Relaxed surfaces of Nd2LiOsO6 (P21/c)

Miller indices refer to the conventional cell with roughly a = 5.5 Å, b = 5.6 Å, c = 9.5 Å, beta = 125.0°. A slab's termination, or an adsorbate's site, needn't be the most stable one. Unless it was free, the lattice is the bulk crystal's, which may come from another functional.

A (011) slab (12 Li, 24 Nd, 72 O and 12 Os atoms), relaxed in r2SCAN:
120
Lattice="10.8761 0 0 -5.3598 9.6508 0 0 0 29.3927" pbc="T T F"
Li 2.818 4.648 8.204
Li 0.315 9.55 8.375
O 1.546 8.191 8.616
O -3.728 8.667 8.696
O 6.127 1.626 8.764
O 0.446 1.687 8.847
Nd 5.714 6.733 8.787
O 3.785 3.324 9.024
O 1.151 4.455 9.019
O 6.357 4.508 9.029
O -1.627 3.508 9.109
O 3.442 6.208 9.105
O -2.321 6.381 9.06
Nd -0.024 6.407 9.219
Nd 8.393 1.36 9.333
Nd 2.651 1.311 9.411
O 4.32 8.814 9.36
O -1.086 8.929 9.42
Os 5.487 3.042 9.931
Os 0.032 3.128 9.988
Os 2.793 7.831 10.055
Os -2.661 7.981 10.111
Nd 8.043 4.825 10.84
O 6.634 7.009 10.824
Nd 2.794 4.799 11.038
O 1.324 6.876 10.959
O 2.319 9.487 11.022
O 4.492 1.77 11.146
O 7.098 2.672 11.067
O -0.965 1.842 11.187
O 1.634 2.727 11.152
O -0.447 4.647 11.227
O -3.126 9.535 11.233
O 5.047 4.444 11.313
Nd 5.407 9.255 11.532
O -1.503 7.265 11.573
O 3.886 7.271 11.629
Nd 0.033 9.297 11.588
Li 8.202 1.379 12.42
Li 5.539 6.209 12.416
Li 2.75 1.355 12.484
Li 0.115 6.208 12.481
O 7.236 5.159 13.111
Nd 0.119 3.212 13.174
Nd 5.597 3.156 13.198
O 1.779 5.132 13.168
O 6.056 7.913 13.43
O 0.623 7.905 13.462
O 3.876 0.014 13.635
O 9.303 0.015 13.584
O 1.019 1.006 13.622
O 6.481 0.956 13.609
O 3.307 2.864 13.721
O 8.709 2.88 13.695
Nd -2.522 7.527 13.805
Nd 2.909 7.523 13.833
O 4.386 5.416 14.036
O -1.038 5.436 14.051
Os 2.795 4.476 14.72
Os 8.222 4.507 14.676
Os 0.11 9.304 14.722
Os 5.547 9.329 14.674
O 1.179 3.546 15.346
O 6.631 3.566 15.36
Nd 2.664 1.455 15.592
Nd 8.108 1.46 15.563
O -3.166 6.118 15.676
O 2.308 6.102 15.702
O -0.878 7.976 15.774
O 4.536 8.026 15.787
O -3.735 8.968 15.761
O 1.714 8.967 15.812
O -0.482 1.077 15.934
O 4.962 1.069 15.966
O -1.638 3.85 16.229
Nd 0.022 5.77 16.222
Nd 5.42 5.826 16.198
O 3.782 3.824 16.285
Li 0.026 2.774 16.916
Li -2.609 7.627 16.913
Li 5.478 2.773 16.98
Li 2.815 7.603 16.977
O 1.644 1.717 17.824
O 7.131 1.711 17.767
Nd 5.624 9.336 17.809
Nd 0.25 9.378 17.864
O 5.97 4.538 18.083
O 0.588 4.335 18.169
O -1.492 6.255 18.244
O 1.106 7.14 18.209
O 6.525 7.213 18.249
O -2.093 9.098 18.163
O 3.92 6.311 18.329
O 9.693 2.106 18.437
Nd 8.223 4.183 18.358
O 3.338 9.146 18.374
O 4.383 1.973 18.572
Nd 2.975 4.158 18.556
Os 2.802 1.001 19.285
Os 8.224 1.151 19.341
Os 0.109 5.854 19.409
Os 5.53 5.941 19.465
O 1.227 0.053 19.976
O 6.698 0.168 20.037
Nd -2.51 7.672 19.985
Nd 2.625 7.623 20.063
Nd 0.165 2.576 20.178
O 2.462 2.601 20.336
O 7.575 2.775 20.291
O 1.768 5.474 20.287
O -1.01 4.528 20.377
O 4.66 4.474 20.367
O 7.232 5.658 20.372
O -0.305 7.296 20.549
Nd 5.303 2.249 20.609
O 4.891 7.356 20.632
O 3.869 0.316 20.7
O 9.471 0.791 20.78
Li 5.343 9.083 21.021
Li 8.2 4.334 21.193

A (011) slab (12 Li, 24 Nd, 72 O and 12 Os atoms), relaxed in r2SCAN with the first 40 atoms held:
120
Lattice="10.8761 0 0 -5.3598 9.6508 0 0 0 28.6441" pbc="T T F"
O 1.789 5.16 12.384
O 7.227 5.16 12.384
Nd 0.139 3.179 12.484
Nd 5.577 3.179 12.484
O 0.604 7.899 12.687
O 6.042 7.899 12.687
O 3.868 0.023 12.864
O 9.306 0.023 12.864
O 1.032 0.97 12.857
O 6.47 0.97 12.857
O 3.284 2.877 12.95
O 8.722 2.877 12.95
Nd -2.541 7.538 13.11
Nd 2.897 7.538 13.11
O -1.048 5.427 13.294
O 4.39 5.427 13.294
Os 2.789 4.491 13.948
Os 8.227 4.491 13.948
Os 0.109 9.317 13.948
Os 5.547 9.317 13.948
O 1.187 3.556 14.602
O 6.626 3.556 14.602
Nd 2.68 1.445 14.786
Nd 8.119 1.445 14.786
O -3.144 6.106 14.945
O 2.294 6.106 14.945
O -0.893 8.012 15.038
O 4.545 8.012 15.038
O -3.729 8.96 15.031
O 1.709 8.96 15.031
O -0.464 1.084 15.208
O 4.974 1.084 15.208
Nd 0.001 5.804 15.411
Nd 5.439 5.804 15.411
O -1.65 3.822 15.511
O 3.788 3.822 15.511
Li 0.067 2.771 16.26
Li 5.505 2.771 16.26
Li -2.613 7.597 16.26
Li 2.825 7.597 16.26
O -3.673 8.624 7.877
O 1.765 8.624 7.877
O 0.49 1.828 8.048
O 5.929 1.828 8.048
Nd 0.165 6.848 7.985
Nd 5.603 6.849 7.985
O -2.081 6.393 8.343
O 3.356 6.393 8.342
O -1.738 3.421 8.381
O 3.7 3.421 8.381
O 0.812 4.605 8.38
O 6.25 4.605 8.381
Nd 2.736 1.323 8.588
Nd 8.175 1.323 8.588
O -1.055 8.885 8.706
O 4.383 8.885 8.706
Os -0.034 3.142 9.218
Os 5.404 3.141 9.218
Os -2.644 7.956 9.346
Os 2.794 7.956 9.346
O 1.155 7.011 10.005
O 6.593 7.011 10.005
Nd 2.663 4.872 10.078
Nd 8.101 4.872 10.078
O 1.606 2.744 10.347
O 7.044 2.744 10.347
O -0.963 1.814 10.398
O 4.475 1.814 10.398
O -3.133 9.571 10.395
O 2.305 9.571 10.395
O -0.532 4.457 10.638
O 4.906 4.456 10.638
Nd -0.002 9.28 10.803
Nd 5.436 9.28 10.803
O -1.635 7.275 10.929
O 3.803 7.275 10.929
Li 2.751 1.419 11.628
Li 8.189 1.419 11.628
Li 0.02 6.197 11.597
Li 5.458 6.197 11.597
O 1.657 1.727 17.1
O 7.093 1.729 17.103
Nd 0.21 9.377 17.057
Nd 5.647 9.379 17.057
O 0.545 4.442 17.433
O 5.986 4.439 17.434
O 1.082 7.174 17.516
O 6.52 7.173 17.516
O -2.095 9.117 17.515
O 3.343 9.116 17.511
Nd 2.87 4.138 17.647
Nd 8.311 4.137 17.648
O -1.504 6.271 17.561
O 3.935 6.27 17.559
O -1.117 2.056 17.727
O 4.317 2.057 17.725
Os 2.799 1.087 18.6
Os 8.238 1.085 18.599
Os 0.09 5.91 18.709
Os 5.527 5.908 18.709
Nd -2.689 7.7 19.237
Nd 2.751 7.703 19.236
O 1.203 0.081 19.328
O 6.638 0.079 19.326
Nd 0.073 2.439 19.55
Nd 5.52 2.439 19.541
O 2.343 2.787 19.624
O 7.791 2.787 19.627
O 1.771 5.596 19.645
O 7.208 5.594 19.645
O -0.916 4.543 19.699
O 4.52 4.539 19.696
O -0.467 7.335 19.894
O 4.972 7.333 19.893
O 3.965 0.593 20.066
O 9.402 0.585 20.066
Li -0.071 9.038 20.336
Li 5.37 9.036 20.336
Li 2.849 4.37 20.479
Li 8.289 4.372 20.48

A (10-2) slab (12 Li, 24 Nd, 72 O and 12 Os atoms), relaxed in r2SCAN:
120
Lattice="11.1161 0 0 -5.138 9.855 0 0 0 28.8119" pbc="T T F"
Li -2.436 8.053 8.123
Li 3.282 8.318 8.143
O 4.6 7.095 8.489
O -0.705 7.537 8.458
O 1.527 2.197 8.627
O 7.254 2.471 8.669
O 8.837 0.046 8.936
O 4.415 1.926 8.93
O 0.842 5.062 8.876
O 7.5 6.88 8.89
Nd 8.14 4.597 9.235
Nd 3.128 5.33 9.209
Nd 0.079 9.635 9.248
Nd 0.024 0.52 9.267
O 1.918 7.614 9.283
O -2.494 9.605 9.292
O -1.22 2.641 9.406
O 5.689 4.752 9.391
Os 0.277 6.614 9.828
Os 2.792 1.655 9.898
Os 5.833 6.634 9.881
Os 8.318 1.632 9.957
O -1.297 5.642 10.525
O 2.964 3.496 10.629
O 5.954 8.461 10.613
O 6.782 0.635 10.712
Nd 0.413 3.643 10.892
Nd 5.499 2.886 10.951
O 1.207 1.367 11.136
O 7.875 3.189 11.15
O 4.253 6.321 11.079
Nd -2.592 7.865 11.077
O -0.213 8.133 11.072
Nd 3.356 8.531 11.12
O 1.368 5.84 11.339
O 9.462 0.826 11.43
O 4.011 1.005 11.392
O 7.044 6.021 11.375
Li 5.565 0.023 12.315
Li 11.103 0.006 12.309
Li -2.558 4.943 12.311
Li 2.978 4.879 12.303
O -0.981 3.794 12.842
O 4.743 4.069 12.874
O -3.42 9.001 12.935
O 1.955 8.698 12.964
Nd 2.611 1.348 13.304
O 6.179 1.712 13.319
Nd 8.576 2.003 13.319
O 1.761 3.607 13.285
Nd 5.623 6.251 13.292
O -1.943 6.646 13.314
Nd 0.447 6.887 13.282
O 4.736 8.481 13.351
O 0.061 1.401 13.837
O 7.344 4.243 13.834
O 3.057 6.308 13.838
O -0.791 9.137 13.844
Os 0.154 3.299 14.352
Os 5.703 3.278 14.383
Os -2.423 8.207 14.43
Os 3.126 8.186 14.461
O 8.357 0.229 14.976
O 4.071 2.348 14.969
O 0.224 5.177 14.975
O 7.053 7.242 14.979
Nd 5.807 0.282 15.509
O -1.456 3.004 15.462
Nd 2.833 4.598 15.531
O 5.223 4.839 15.499
Nd -2.343 5.234 15.521
O 1.519 7.879 15.528
Nd 5.82 9.482 15.494
O -2.898 9.773 15.494
O 1.325 2.787 15.849
O 6.701 2.484 15.878
O -1.463 7.416 15.94
O 4.261 7.691 15.971
Li 2.854 1.607 16.498
Li 8.432 1.624 16.504
Li 5.838 6.542 16.502
Li 0.302 6.606 16.51
O 4.408 0.626 17.422
O 10.072 0.804 17.383
O 7.352 5.464 17.438
O 1.912 5.646 17.474
O 7.211 0.263 17.678
Nd -0.075 2.954 17.692
O 3.494 3.352 17.741
Nd 5.873 3.621 17.736
O -0.972 5.164 17.734
O 6.521 8.296 17.663
Nd 2.867 7.842 17.921
Nd -2.219 8.599 17.863
O 1.636 0.995 18.101
O 8.442 3.024 18.2
O 0.316 7.989 18.184
O 4.578 5.843 18.288
Os 8.563 4.851 18.932
Os 0.489 9.831 18.915
Os -5.038 9.853 18.856
Os 3.004 4.871 18.985
O -2.408 6.733 19.422
O 4.5 8.844 19.407
Nd 8.394 1.11 19.546
O 5.775 1.88 19.521
O 1.363 3.871 19.529
Nd 3.201 1.85 19.565
Nd 0.153 6.154 19.604
Nd 6.257 6.888 19.578
O -0.419 1.584 19.877
O 6.897 4.605 19.923
O 2.438 6.423 19.937
O -1.135 9.56 19.883
O -3.973 9.014 20.143
O 1.753 9.289 20.187
O -1.32 4.39 20.324
O 3.985 3.949 20.355
Li -0.002 3.167 20.67
Li 5.716 3.433 20.69

A (100) slab (12 Li, 24 Nd, 72 O and 12 Os atoms), relaxed in r2SCAN:
120
Lattice="11.0392 0 0 5.0307 9.8365 0 0 0 28.9297" pbc="T T F"
Li 8.374 1.56 8.216
Li 10.671 6.739 8.187
O 6.788 5.216 8.402
O 10.294 8.538 8.429
O 9.873 0.496 8.507
O 2.318 3.733 8.482
Nd 4.908 3.708 8.923
Nd 11.106 2.825 9.033
O 8.727 3.188 9.003
O 12.209 6.253 9.031
O 4.458 1.41 9.084
Nd 7.876 7.814 9.069
O 5.599 8.16 9.118
O 9.378 5.961 9.211
Nd 13.21 8.354 9.205
O 7.182 0.655 9.255
O 1.47 1.001 9.326
O 3.94 5.869 9.305
Os 7.943 4.779 9.834
Os 13.39 4.971 9.926
Os 10.477 9.816 9.864
Os 5.021 9.773 9.959
O 6.472 3.723 10.618
O 8.862 9.019 10.709
O 11.819 4.086 10.76
O 7.324 6.398 10.908
O 14.596 8.773 10.885
O 10.392 1.56 11.006
O 3.545 3.714 10.957
O 11.585 8.478 10.954
Nd 2.928 1.339 11.171
Nd 7.962 1.951 11.205
Nd 10.795 6.192 11.215
Nd 4.971 6.864 11.203
O 5.525 1.173 11.486
O 9.04 4.3 11.472
O 13.399 6.211 11.508
O 6.136 9.223 11.52
Li 5.339 3.233 12.283
Li 10.776 3.262 12.29
Li 13.354 8.068 12.386
Li 7.766 8.274 12.354
O 1.523 2.228 12.92
O 5.183 5.249 12.946
O 8.149 0.342 12.953
O 9.52 7.125 12.969
Nd 10.703 0.261 13.193
Nd 2.582 4.547 13.223
Nd 7.741 5.183 13.242
Nd 10.655 9.431 13.214
O 3.275 0.081 13.385
O 7.045 2.884 13.391
O 11.257 4.976 13.429
O 4.051 7.774 13.428
O 9.758 2.409 13.808
O 4.066 2.711 13.77
O 6.771 7.312 13.811
O 12.095 7.613 13.858
Os 2.591 1.594 14.431
Os 8.092 1.6 14.461
Os 5.11 6.496 14.469
Os 10.611 6.502 14.499
O 1.107 0.483 15.072
O 6.431 0.784 15.119
O 3.444 5.686 15.122
O 9.136 5.385 15.16
O 9.151 0.322 15.502
O 1.945 3.119 15.501
O 6.158 5.212 15.54
O 9.927 8.015 15.545
Nd 5.461 2.913 15.687
Nd 10.62 3.549 15.707
Nd 13.538 7.835 15.737
Nd 7.578 8.501 15.716
O 3.682 0.971 15.961
O 8.019 2.847 15.984
O 11.679 5.869 16.01
O 5.053 7.753 15.978
Li 10.887 0.028 16.544
Li 13.466 4.834 16.64
Li 7.864 4.863 16.647
Li 10.467 9.659 16.575
O 10.842 1.885 17.422
O 7.677 6.923 17.444
O 12.097 8.71 17.41
O 4.162 3.796 17.458
Nd 8.231 1.232 17.727
Nd 2.407 1.904 17.715
Nd 5.24 6.144 17.725
Nd 10.274 6.757 17.759
O 13.849 6.536 17.925
O 5.878 1.698 18.022
O 9.657 4.382 17.973
O 14.676 9.16 18.046
O 6.648 9.454 17.976
O 12.422 4.01 18.171
O 9.371 8.913 18.222
O 6.73 4.373 18.313
Os 10.851 3.125 19.004
Os 13.212 8.16 18.972
Os 5.259 3.317 19.096
Os 7.756 8.116 19.066
O 9.262 2.227 19.625
O 11.732 7.095 19.604
O 3.824 2.135 19.718
O 6.021 7.44 19.675
Nd 5.024 9.578 19.726
O 8.744 6.685 19.846
O 12.634 9.772 19.813
Nd 5.327 0.283 19.861
O 0.993 1.843 19.899
O 4.474 4.907 19.927
Nd 13.135 5.271 19.897
Nd 8.294 4.387 20.007
O 10.885 4.363 20.448
O 14.369 7.599 20.423
O 6.414 2.88 20.528
O 7.938 9.394 20.501
Li 2.531 1.357 20.743
Li 4.828 6.536 20.714

A (11-3) slab (8 Li, 16 Nd, 48 O and 8 Os atoms), relaxed in r2SCAN:
80
Lattice="7.9199 0 0 -0.4076 11.1086 0 0 0 26.8527" pbc="T T F"
O 4.177 4.167 7.918
O 3.718 1.436 8.196
O -0.053 3.506 8.26
O 4.209 7.173 8.334
Nd 2.005 3.09 8.917
Nd 5.905 2.913 8.999
O 2.093 5.567 9.045
O 6.029 0.497 9.339
Li 0.113 5.274 9.328
Os 4 5.455 9.263
O 1.895 10.408 9.323
Os 4.099 0.066 9.354
Li -0.161 11.092 9.482
Nd 2.348 8.063 9.57
O 5.964 5.419 9.775
Nd 5.85 7.878 9.78
O 0.211 7.278 10.227
O 4.266 9.469 10.303
O 0.846 1.514 10.474
O 3.703 3.898 10.491
O 3.783 6.7 10.906
O 0.582 4.266 11.019
O 7.434 9.78 10.974
O 3.921 0.817 11.063
O 6.32 2.639 11.415
Nd 6.072 0.094 11.83
Os 0.297 2.619 12
Li 4.228 2.664 11.958
Os 0.079 8.144 11.993
O 1.97 8.672 11.961
Nd 1.514 11.039 11.967
O 6.119 7.587 12.131
Nd 2.459 5.169 12.179
Nd 6.41 5.179 12.168
Li 3.977 8.18 12.209
O 2.162 2.603 12.624
O 0.594 6.537 12.974
O -0.035 0.983 13.085
O 4.455 4.302 13.2
O 4.566 9.735 13.302
O 7.701 3.729 13.55
O -0.108 9.161 13.652
O 4.79 1.372 13.768
O 3.752 6.926 13.879
O 2.185 10.861 14.229
Li 0.37 5.284 14.643
O 6.148 5.877 14.722
Nd 1.888 8.295 14.674
Nd 5.857 8.284 14.684
Nd 2.833 2.425 14.886
O 2.376 4.792 14.891
Os 4.268 5.319 14.86
Li 0.119 10.8 14.894
Os 4.05 10.845 14.853
Nd 6.602 2.261 15.022
O 5.947 10.825 15.437
O 0.833 1.538 15.789
O 3.765 9.198 15.833
O 4.833 3.684 15.879
O 0.564 6.764 15.947
O 3.909 0.84 16.378
O 0.643 9.566 16.361
O 0.08 3.995 16.549
O 4.136 6.185 16.625
Nd 6.416 5.585 17.073
O 6.302 8.045 17.077
Nd 1.998 5.4 17.283
Li 4.512 2.37 17.37
O 6.644 1.859 17.513
Os 0.655 2.289 17.498
O 2.451 3.055 17.53
Li 4.233 8.19 17.524
Os 0.346 8.009 17.59
O 2.254 7.897 17.807
Nd 2.341 10.374 17.936
Nd 6.361 10.55 17.854
O 0.138 6.29 18.519
O 4.399 9.958 18.593
O 1.035 0.919 18.656
O 0.169 9.297 18.935
